Relaxed structures from a DFT study of neopentane adsorbed on α-cristobalite SiO2(101) with 4.9 single silanols per nm²

They can include metastable forms and reference structures, such as a clean host or a free molecule. Learned potentials proposed many of the starting structures, and made any amorphous part.

A slab (C5H28O64Si32), relaxed in r2SCAN+rVV10 with the first 40 atoms held:
129
Lattice="12.8567 0 0 -2.0524 12.6918 0 0 0 29" pbc="T T F"
H 7.08 2.814 5
H 3.353 5.987 5
H -0.375 9.16 5
H 8.755 12.333 5
H 1.73 0.184 5.474
H 10.859 3.357 5.474
H 7.132 6.53 5.474
H 3.405 9.703 5.474
O 5.86 1.102 6.332
O 2.133 4.275 6.332
O 11.262 7.448 6.332
O 7.535 10.621 6.332
Si 6.589 2.542 6.355
Si 2.862 5.715 6.355
Si -0.866 8.888 6.355
Si 8.264 12.061 6.355
Si 2.254 0.294 6.843
O 9.267 0.518 6.773
Si 11.383 3.467 6.843
O 5.539 3.691 6.773
Si 7.656 6.64 6.843
O 1.812 6.864 6.773
Si 3.929 9.813 6.843
O 10.941 10.037 6.773
O 0 2.816 6.898
O 9.129 5.989 6.898
O 5.402 9.162 6.898
O 1.675 12.335 6.898
Si 5.232 0.017 7.345
O 2.383 1.84 7.29
Si 1.505 3.19 7.345
O 11.512 5.013 7.29
Si 10.634 6.363 7.345
O 7.785 8.186 7.29
Si 6.907 9.536 7.345
O 4.058 11.358 7.29
O 7.806 2.577 7.414
O 4.078 5.75 7.414
O 0.351 8.923 7.414
O 9.48 12.096 7.414
Si 10.774 11.237 7.85
Si 9.107 1.719 7.853
O 10.408 2.676 7.863
Si 5.378 4.892 7.855
O 6.68 5.847 7.863
Si 1.65 8.067 7.853
O 2.954 9.02 7.865
O -0.774 12.187 7.866
O 5.264 0.63 8.837
O 1.529 3.825 8.827
O 10.666 7.006 8.822
O 6.925 10.175 8.825
O 10.527 10.662 9.338
O 8.929 1.15 9.353
O 5.187 4.331 9.359
O 1.454 7.516 9.361
O 0.111 2.12 10.235
O 9.206 5.324 10.212
O 5.481 8.502 10.24
Si 4.611 0.385 10.289
Si 0.869 3.552 10.269
Si 9.988 6.742 10.255
Si 6.263 9.923 10.27
O 1.74 11.675 10.264
O 3.601 1.605 10.609
O -0.169 4.741 10.612
O 8.964 7.939 10.594
O 5.245 11.123 10.619
Si 9.402 1.359 10.889
Si 5.66 4.531 10.897
Si 1.918 7.696 10.901
Si 11.038 10.832 10.862
O -0.347 10.188 11.002
O 10.875 0.75 11.137
O 7.137 3.929 11.133
O 3.397 7.103 11.135
O 9.518 2.926 11.27
O 5.766 6.094 11.294
O -1.676 12.388 11.272
O 5.761 0.386 11.421
Si 12.429 1.093 11.377
O 2.031 3.582 11.395
Si 8.685 4.302 11.365
O 11.146 6.75 11.386
Si 4.943 7.478 11.382
O 2.006 9.249 11.353
O 7.43 9.93 11.389
Si 1.163 10.63 11.358
Si -0.398 5.877 11.745
O 8.345 0.586 11.828
Si 3.356 2.724 11.754
O 4.616 3.734 11.843
O 0.88 6.866 11.825
Si 8.738 9.053 11.75
O 10.017 10.04 11.838
Si 5.052 12.241 11.785
O -0.188 1.781 12.836
O 8.91 5.018 12.816
O 5.132 8.185 12.84
O 1.293 11.4 12.787
H 0.721 1.744 13.165
O 3.012 1.992 13.168
H 9.81 4.959 13.167
O -0.752 5.172 13.171
H 6.033 8.192 13.191
O 8.396 8.315 13.16
O 4.901 11.537 13.232
H 3.4 1.12 13.308
H -0.373 4.302 13.342
H 8.693 7.403 13.261
H 4.825 10.577 13.255
H 0.169 8.613 13.639
H 1.408 10.859 13.575
H 2.61 9.199 14.158
H 1.839 6.793 14.324
C -0.061 8.761 14.697
H -0.387 9.796 14.84
H -0.909 8.116 14.939
C 2.322 9.339 15.206
C 1.557 6.972 15.364
H 2.081 10.394 15.384
H 0.732 6.298 15.606
C 1.147 8.431 15.578
H 3.204 9.114 15.81
H 2.408 6.712 15.997
C 0.78 8.651 17.047
H 0.481 9.687 17.227
H -0.051 8.006 17.34
H 1.628 8.427 17.699

A slab (C5H28O64Si32), relaxed in r2SCAN+rVV10 with the first 40 atoms held:
129
Lattice="12.8567 0 0 -2.0524 12.6918 0 0 0 29" pbc="T T F"
H 7.08 2.814 5
H 3.353 5.987 5
H -0.375 9.16 5
H 8.755 12.333 5
H 1.73 0.184 5.474
H 10.859 3.357 5.474
H 7.132 6.53 5.474
H 3.405 9.703 5.474
O 5.86 1.102 6.332
O 2.133 4.275 6.332
O 11.262 7.448 6.332
O 7.535 10.621 6.332
Si 6.589 2.542 6.355
Si 2.862 5.715 6.355
Si -0.866 8.888 6.355
Si 8.264 12.061 6.355
Si 2.254 0.294 6.843
O 9.267 0.518 6.773
Si 11.383 3.467 6.843
O 5.539 3.691 6.773
Si 7.656 6.64 6.843
O 1.812 6.864 6.773
Si 3.929 9.813 6.843
O 10.941 10.037 6.773
O 0 2.816 6.898
O 9.129 5.989 6.898
O 5.402 9.162 6.898
O 1.675 12.335 6.898
Si 5.232 0.017 7.345
O 2.383 1.84 7.29
Si 1.505 3.19 7.345
O 11.512 5.013 7.29
Si 10.634 6.363 7.345
O 7.785 8.186 7.29
Si 6.907 9.536 7.345
O 4.058 11.358 7.29
O 7.806 2.577 7.414
O 4.078 5.75 7.414
O 0.351 8.923 7.414
O 9.48 12.096 7.414
Si 9.107 1.72 7.852
O 10.407 2.676 7.863
Si 5.377 4.892 7.853
O 6.68 5.847 7.864
Si 1.651 8.065 7.853
O 2.953 9.021 7.863
Si 10.779 11.238 7.853
O -0.775 12.193 7.863
O 5.246 0.657 8.824
O 1.519 3.835 8.822
O 10.645 7.003 8.825
O 6.919 10.176 8.825
O 8.925 1.146 9.35
O 5.183 4.319 9.352
O 1.461 7.493 9.353
O 10.586 10.664 9.352
O 0.039 2.189 10.235
O 9.162 5.365 10.249
O 5.446 8.525 10.243
O 1.704 11.704 10.234
Si 4.552 0.424 10.256
Si 0.832 3.603 10.258
Si 9.96 6.775 10.264
Si 6.233 9.941 10.262
O 3.543 1.642 10.577
O -0.179 4.819 10.584
O 8.952 7.994 10.589
O 5.215 11.153 10.584
Si 9.374 1.372 10.891
Si 5.641 4.535 10.892
Si 1.917 7.714 10.893
Si 11.042 10.885 10.892
O 10.844 0.772 11.171
O 7.11 3.928 11.153
O 3.386 7.11 11.161
O -0.346 10.277 11.157
O 9.485 2.939 11.257
O 5.756 6.101 11.261
O 2.03 9.283 11.256
O -1.695 12.454 11.252
O 5.704 0.438 11.393
Si 12.396 1.146 11.38
O 1.988 3.622 11.39
Si 8.656 4.316 11.386
O 11.117 6.792 11.396
Si 4.935 7.485 11.386
O 7.387 9.967 11.396
Si 1.202 10.662 11.379
Si 3.31 2.755 11.735
Si -0.413 5.932 11.741
Si 8.714 9.107 11.746
Si 4.982 12.276 11.731
O 8.299 0.588 11.81
O 4.581 3.75 11.831
O 0.854 6.934 11.831
O 9.981 10.108 11.834
O -0.195 1.827 12.838
O 8.885 4.995 12.85
O 5.177 8.164 12.847
O 1.441 11.35 12.837
O 2.951 2.02 13.144
H 0.719 1.787 13.155
H 9.777 4.913 13.212
O -0.757 5.202 13.155
H 6.084 8.124 13.18
O 8.368 8.372 13.157
H 2.344 11.296 13.18
O 4.644 11.564 13.156
H 3.345 1.158 13.316
H -0.337 4.356 13.34
H 8.752 7.503 13.315
H 5.093 10.74 13.369
H 7.543 11.834 13.681
H 9.239 12.274 13.878
H 8.784 1.516 14.198
H 10.489 1.986 14.242
C 8.344 11.951 14.415
C 9.657 1.615 14.846
H 8.552 10.971 14.854
C 10.014 0.274 15.495
H 9.426 2.364 15.609
H 5.898 12.299 15.62
H 12.069 0.853 15.895
C 6.757 12.445 16.279
C 11.202 0.468 16.439
H 6.985 11.49 16.759
H 9.438 12.214 16.906
H 8.517 0.46 17.06
H 10.96 1.177 17.234

A slab (C5H28O64Si32), relaxed in r2SCAN+rVV10 with the first 40 atoms held:
129
Lattice="12.8567 0 0 -2.0524 12.6918 0 0 0 29" pbc="T T F"
H 7.08 2.814 5
H 3.353 5.987 5
H -0.375 9.16 5
H 8.755 12.333 5
H 1.73 0.184 5.474
H 10.859 3.357 5.474
H 7.132 6.53 5.474
H 3.405 9.703 5.474
O 5.86 1.102 6.332
O 2.133 4.275 6.332
O 11.262 7.448 6.332
O 7.535 10.621 6.332
Si 6.589 2.542 6.355
Si 2.862 5.715 6.355
Si -0.866 8.888 6.355
Si 8.264 12.061 6.355
Si 2.254 0.294 6.843
O 9.267 0.518 6.773
Si 11.383 3.467 6.843
O 5.539 3.691 6.773
Si 7.656 6.64 6.843
O 1.812 6.864 6.773
Si 3.929 9.813 6.843
O 10.941 10.037 6.773
O 0 2.816 6.898
O 9.129 5.989 6.898
O 5.402 9.162 6.898
O 1.675 12.335 6.898
Si 5.232 0.017 7.345
O 2.383 1.84 7.29
Si 1.505 3.19 7.345
O 11.512 5.013 7.29
Si 10.634 6.363 7.345
O 7.785 8.186 7.29
Si 6.907 9.536 7.345
O 4.058 11.358 7.29
O 7.806 2.577 7.414
O 4.078 5.75 7.414
O 0.351 8.923 7.414
O 9.48 12.096 7.414
Si 9.106 1.718 7.854
O 10.407 2.675 7.864
Si 5.378 4.892 7.853
O 6.679 5.848 7.863
Si 1.652 8.066 7.851
O 2.953 9.023 7.863
Si 10.779 11.238 7.853
O -0.775 12.193 7.863
O 5.244 0.656 8.826
O 1.517 3.831 8.825
O 10.649 7.004 8.824
O 6.923 10.183 8.821
O 8.917 1.147 9.353
O 5.185 4.317 9.351
O 1.473 7.492 9.351
O 10.586 10.663 9.352
O 0.047 2.182 10.247
O 9.166 5.358 10.238
O 5.446 8.536 10.232
Si 4.561 0.43 10.266
Si 0.835 3.597 10.263
Si 9.96 6.77 10.259
Si 6.237 9.95 10.257
O 1.707 11.715 10.253
O 3.556 1.652 10.591
O -0.181 4.811 10.588
O 8.949 7.987 10.581
O 5.226 11.165 10.584
Si 9.374 1.367 10.893
Si 5.644 4.54 10.89
Si 1.925 7.72 10.89
Si 11.046 10.881 10.891
O 10.844 0.762 11.16
O 7.113 3.931 11.154
O 5.765 6.109 11.247
O 3.395 7.12 11.171
O -0.342 10.273 11.153
O 9.488 2.935 11.258
O 2.037 9.288 11.253
O -1.694 12.448 11.258
O 5.719 0.446 11.397
Si 12.393 1.139 11.387
O 1.991 3.624 11.396
Si 8.66 4.314 11.38
O 11.113 6.786 11.395
Si 4.947 7.494 11.377
O 7.394 9.968 11.389
Si 1.203 10.662 11.387
Si 3.317 2.766 11.747
Si -0.413 5.933 11.735
Si 8.716 9.102 11.736
Si 4.992 12.277 11.743
O 8.312 0.585 11.832
O 4.584 3.766 11.836
O 0.851 6.938 11.813
O 9.986 10.098 11.833
O -0.224 1.815 12.849
O 8.895 5 12.84
O 5.219 8.176 12.834
O 1.432 11.335 12.853
H 6.137 8.14 13.143
O 8.355 8.369 13.146
H 0.683 1.777 13.183
O 2.968 2.033 13.159
H 9.796 4.945 13.186
O -0.748 5.221 13.161
H 2.324 11.254 13.216
O 4.649 11.544 13.156
H 3.365 1.173 13.329
H 8.751 7.509 13.321
H 5.059 10.692 13.334
H -0.317 4.383 13.362
H 2.157 5.542 13.695
H 3.853 5.992 13.882
H 1.361 7.933 14.166
H 3.068 8.4 14.225
C 2.96 5.673 14.425
C 2.228 8.038 14.823
H 3.173 4.701 14.879
C 2.573 6.703 15.49
H 0.506 6.045 15.6
H 1.99 8.796 15.574
H 4.626 7.277 15.904
C 1.358 6.197 16.268
C 3.752 6.903 16.444
H 1.577 5.247 16.762
H 4.03 5.963 16.926
H 1.058 6.914 17.036
H 3.504 7.624 17.227

A slab (C5H28O64Si32), relaxed in r2SCAN+rVV10 with the first 40 atoms held:
129
Lattice="12.8567 0 0 -2.0524 12.6918 0 0 0 29" pbc="T T F"
H 7.08 2.814 5
H 3.353 5.987 5
H -0.375 9.16 5
H 8.755 12.333 5
H 1.73 0.184 5.474
H 10.859 3.357 5.474
H 7.132 6.53 5.474
H 3.405 9.703 5.474
O 5.86 1.102 6.332
O 2.133 4.275 6.332
O 11.262 7.448 6.332
O 7.535 10.621 6.332
Si 6.589 2.542 6.355
Si 2.862 5.715 6.355
Si -0.866 8.888 6.355
Si 8.264 12.061 6.355
Si 2.254 0.294 6.843
O 9.267 0.518 6.773
Si 11.383 3.467 6.843
O 5.539 3.691 6.773
Si 7.656 6.64 6.843
O 1.812 6.864 6.773
Si 3.929 9.813 6.843
O 10.941 10.037 6.773
O 0 2.816 6.898
O 9.129 5.989 6.898
O 5.402 9.162 6.898
O 1.675 12.335 6.898
Si 5.232 0.017 7.345
O 2.383 1.84 7.29
Si 1.505 3.19 7.345
O 11.512 5.013 7.29
Si 10.634 6.363 7.345
O 7.785 8.186 7.29
Si 6.907 9.536 7.345
O 4.058 11.358 7.29
O 7.806 2.577 7.414
O 4.078 5.75 7.414
O 0.351 8.923 7.414
O 9.48 12.096 7.414
Si 9.107 1.719 7.852
O 10.407 2.676 7.863
Si 5.377 4.892 7.854
O 6.679 5.847 7.863
Si 1.651 8.065 7.853
O 2.953 9.021 7.863
Si 10.78 11.238 7.853
O -0.775 12.193 7.863
O 5.248 0.658 8.824
O 1.521 3.836 8.822
O 10.646 7 8.827
O 6.92 10.177 8.825
O 8.926 1.143 9.35
O 5.183 4.319 9.352
O 1.462 7.494 9.353
O 10.587 10.663 9.351
O 0.046 2.187 10.235
O 5.457 8.521 10.244
O 1.715 11.7 10.235
Si 4.56 0.421 10.259
Si 0.837 3.602 10.259
O 9.165 5.364 10.257
Si 9.966 6.772 10.269
Si 6.24 9.939 10.263
O 3.548 1.637 10.583
O -0.174 4.816 10.588
O 8.961 7.993 10.594
O 5.22 11.148 10.592
Si 9.38 1.367 10.889
Si 5.645 4.532 10.892
Si 1.923 7.711 10.892
Si 11.05 10.883 10.889
O 7.114 3.921 11.147
O -0.338 10.274 11.15
O 10.851 0.767 11.166
O 3.393 7.106 11.155
O -1.685 12.452 11.248
O 9.492 2.935 11.253
O 5.763 6.098 11.264
O 2.038 9.28 11.26
O 5.713 0.437 11.393
Si 12.403 1.143 11.377
O 1.994 3.618 11.391
Si 8.659 4.31 11.388
O 11.125 6.789 11.399
Si 4.942 7.482 11.386
O 7.397 9.966 11.394
Si 1.209 10.658 11.378
Si 3.315 2.752 11.738
Si -0.406 5.93 11.745
Si 8.723 9.109 11.747
Si 4.99 12.273 11.736
O 8.308 0.584 11.813
O 4.586 3.747 11.833
O 0.862 6.93 11.832
O 9.991 10.109 11.835
O -0.191 1.819 12.838
O 5.178 8.165 12.846
O 1.441 11.347 12.837
O 8.881 4.979 12.856
O 2.957 2.019 13.148
H 0.724 1.783 13.153
H 9.765 4.877 13.233
O -0.745 5.202 13.161
H 6.083 8.121 13.184
O 8.374 8.384 13.163
H 2.341 11.292 13.185
O 4.654 11.565 13.164
H 3.349 1.155 13.318
H -0.32 4.359 13.349
H 8.788 7.534 13.346
H 5.068 10.716 13.355
H 7.414 11.878 13.839
H 9.122 12.322 13.853
H 10.46 2.07 14.108
H 8.747 1.623 14.184
C 8.276 12.05 14.488
C 9.654 1.757 14.778
H 8.52 11.11 14.989
C 10.03 0.462 15.506
H 9.47 2.563 15.493
H 12.113 1.025 15.741
H 5.917 12.532 15.798
C 8.864 0.028 16.396
C 11.273 0.705 16.363
H 7.056 11.802 16.939
H 9.518 12.486 16.89
H 8.623 0.799 17.132
H 11.089 1.481 17.11
